Relaxed crystal structures

Zr2GeSiTe2 (P-4m2), relaxed in r2SCAN:
{"group": "P-4m2", "cell": {"a": 3.722, "c": 10.194}, "sites": [["Si", "1a", 0, 0, 0], ["Ge", "1b", 0.5, 0.5, 0], ["Zr", "2g", 0, 0.5, 0.2106], ["Te", "2g", 0, 0.5, 0.6575]]}

Zr2GeSiTe2 (P-4m2), relaxed in PBEsol:
{"group": "P-4m2", "cell": {"a": 3.744, "c": 8.996}, "sites": [["Si", "1a", 0, 0, 0], ["Ge", "1b", 0.5, 0.5, 0], ["Zr", "2g", 0, 0.5, 0.2359], ["Te", "2g", 0, 0.5, 0.6307]]}

GaZr2SiTe2 (P-4m2), relaxed in r2SCAN:
{"group": "P-4m2", "cell": {"a": 3.725, "c": 10.172}, "sites": [["Si", "1a", 0, 0, 0], ["Ga", "1b", 0.5, 0.5, 0], ["Zr", "2g", 0, 0.5, 0.2172], ["Te", "2g", 0, 0.5, 0.6564]]}

Zr2OsIrSb2 (P-4m2), relaxed in r2SCAN:
{"group": "P-4m2", "cell": {"a": 4.487, "c": 6.332}, "sites": [["Os", "1a", 0, 0, 0], ["Ir", "1c", 0.5, 0.5, 0.5], ["Zr", "2g", 0, 0.5, 0.2522], ["Sb", "2g", 0, 0.5, 0.7568]]}

BeZr2SiTe2 (P-4m2), relaxed in r2SCAN:
{"group": "P-4m2", "cell": {"a": 3.678, "c": 10.122}, "sites": [["Si", "1a", 0, 0, 0], ["Be", "1b", 0.5, 0.5, 0], ["Zr", "2g", 0, 0.5, 0.2106], ["Te", "2g", 0, 0.5, 0.6589]]}

Ga3Zr8Si5Te8 (P-4m2), relaxed in r2SCAN:
{"group": "P-4m2", "cell": {"a": 7.431, "c": 10.144}, "sites": [["Ga", "1a", 0, 0, 0], ["Ga", "2g", 0, 0.5, -0.001], ["Si", "1b", 0.5, 0.5, 0], ["Si", "4h", 0.2518, 0.2518, 0], ["Zr", "4j", 0.2502, 0, 0.2176], ["Zr", "4k", 0.253, 0.5, 0.2145], ["Te", "4j", 0.2511, 0, 0.6569], ["Te", "4k", 0.2497, 0.5, 0.6544]]}

ZrPtAu (P-4m2), relaxed in r2SCAN:
{"group": "P-4m2", "cell": {"a": 4.985, "c": 8.707}, "sites": [["Zr", "1a", 0, 0, 0], ["Zr", "1b", 0.5, 0.5, 0], ["Zr", "2g", 0, 0.5, 0.492], ["Pt", "2e", 0, 0, 0.3394], ["Au", "2f", 0.5, 0.5, 0.3329], ["Pt", "2g", 0, 0.5, 0.1528], ["Au", "2g", 0, 0.5, 0.8262]]}

AlZr2SiTe2 (P-4m2), relaxed in r2SCAN:
{"group": "P-4m2", "cell": {"a": 3.753, "c": 9.895}, "sites": [["Si", "1a", 0, 0, 0], ["Al", "1b", 0.5, 0.5, 0], ["Zr", "2g", 0, 0.5, 0.2253], ["Te", "2g", 0, 0.5, 0.6501]]}

Ga3Zr8Si5Te8 (P-4m2), relaxed in PBEsol:
{"group": "P-4m2", "cell": {"a": 7.581, "c": 8.587}, "sites": [["Ga", "1a", 0, 0, 0], ["Ga", "2g", 0, 0.5, -0.0005], ["Si", "1b", 0.5, 0.5, 0], ["Si", "4h", 0.2518, 0.2518, 0], ["Zr", "4j", 0.2502, 0, 0.2488], ["Zr", "4k", 0.254, 0.5, 0.2463], ["Te", "4j", 0.2505, 0, 0.6257], ["Te", "4k", 0.2485, 0.5, 0.6214]]}

Ga3Zr8Si5Te8 (Pm), relaxed in r2SCAN:
{"group": "Pm", "cell": {"a": 7.433, "b": 7.418, "c": 10.179, "beta": 89.99}, "sites": [["Ga", "1a", 0, 0, 0], ["Ga", "2c", 0.254, 0.2513, 0.0012], ["Si", "1b", -0.0003, 0.5, -0.001], ["Si", "1a", 0.5056, 0, 0.001], ["Si", "1b", 0.5063, 0.5, -0.0001], ["Si", "2c", 0.751, 0.2518, -0.001], ["Zr", "1a", 0.2557, 0, 0.2197], ["Zr", "1a", 0.7502, 0, 0.214], ["Zr", "1b", 0.2527, 0.5, 0.2173], ["Zr", "1b", 0.7531, 0.5, 0.2112], ["Zr", "2c", -0.0003, 0.2527, 0.7834], ["Zr", "2c", 0.5054, 0.2499, 0.7861], ["Te", "1a", 0.252, 0, 0.6597], ["Te", "1a", 0.7528, 0, 0.6554], ["Te", "1b", 0.2538, 0.5, 0.6576], ["Te", "1b", 0.7516, 0.5, 0.6533], ["Te", "2c", 0.0021, 0.2495, 0.3429], ["Te", "2c", 0.5038, 0.2512, 0.3448]]}

Ga3Zr8Si5Te8 (P-4m2), relaxed in r2SCAN:
{"group": "P-4m2", "cell": {"a": 7.44, "c": 11.67}, "sites": [["Ga", "1d", 0, 0, 0.5], ["Ga", "2g", 0, 0.5, 0.0057], ["Si", "1b", 0.5, 0.5, 0], ["Si", "4h", 0.2564, 0.2564, 0], ["Zr", "4j", 0.2599, 0, 0.18], ["Zr", "4k", 0.2592, 0.5, 0.1863], ["Te", "4j", 0.246, 0, 0.7119], ["Te", "4k", 0.2458, 0.5, 0.6953]]}
